Relaxed structures: PbBi2Te4 on PtTeS

In the stack, the two sheets are strained by up to about 3% to share a cell.

The stack (Bi6Pb3Pt4S4Te16), relaxed in r2SCAN+rVV10:
33
Lattice="7.5919 0 0 -3.796 6.5748 0 0 0 31.2273" pbc="T T F"
Te 1.888 1.102 7.022
Te 5.69 1.088 7.025
Te 0.002 4.386 7.027
Te 3.809 4.383 7.021
Pt 3.787 0.003 8.443
Pt -1.894 3.283 8.444
Pt 1.905 3.292 8.44
Pt 3.795 6.572 8.445
S 0.027 2.19 9.619
S 3.801 2.194 9.645
S -1.904 5.462 9.638
S 1.877 5.495 9.632
Te 2.851 0.187 12.85
Te -0.988 2.365 12.872
Te 2.859 4.532 12.853
Bi 0.313 0.166 14.557
Bi 4.103 2.362 14.565
Bi 0.31 4.558 14.554
Te 5.375 0.163 16.607
Te 1.565 2.361 16.607
Te -2.216 4.561 16.605
Pb 2.84 0.17 18.559
Pb -0.953 2.361 18.558
Pb 2.839 4.554 18.558
Te 0.309 0.17 20.522
Te 4.106 2.362 20.526
Te 0.31 4.552 20.524
Bi 5.371 0.171 22.563
Bi 1.576 2.363 22.562
Bi -2.221 4.55 22.563
Te 2.84 0.169 24.26
Te -0.956 2.361 24.261
Te 2.841 4.553 24.261
